Relaxed structures: bilayer Ta2PtS6

The layers stand free in vacuum.

The bilayer (2 Pt, 12 S and 4 Ta atoms), relaxed in r2SCAN+rVV10:
18
Lattice="3.274 0 0 -1.637 9.0967 0 0 0 25.92" pbc="T T F"
S 1.637 7.624 8.204
S 0 1.95 8.741
S 1.637 4.69 8.722
Ta 0 6.351 9.572
Pt 1.637 9.09 10.022
Ta 1.637 2.735 10.449
S 0 4.396 11.298
S 1.637 7.123 11.286
S 0 1.474 11.823
S 0 8.641 14.097
S 1.637 2.992 14.634
S 0 5.718 14.622
Ta 1.637 7.379 15.471
Pt 1.637 1.025 15.898
Ta 0 3.764 16.348
S 1.637 5.425 17.198
S 0 8.164 17.179
S 1.637 2.49 17.716

One layer alone (1 Pt, 6 S and 2 Ta atoms), relaxed in r2SCAN+rVV10:
9
Lattice="3.274 0 0 -1.637 9.0967 0 0 0 25.92" pbc="T T F"
S 0 8.652 14.093
S 1.637 2.987 14.637
S 0 5.719 14.621
Ta 1.637 7.383 15.465
Pt 1.637 1.024 15.907
Ta 0 3.761 16.349
S 1.637 5.425 17.193
S 0 8.158 17.177
S 1.637 2.492 17.721
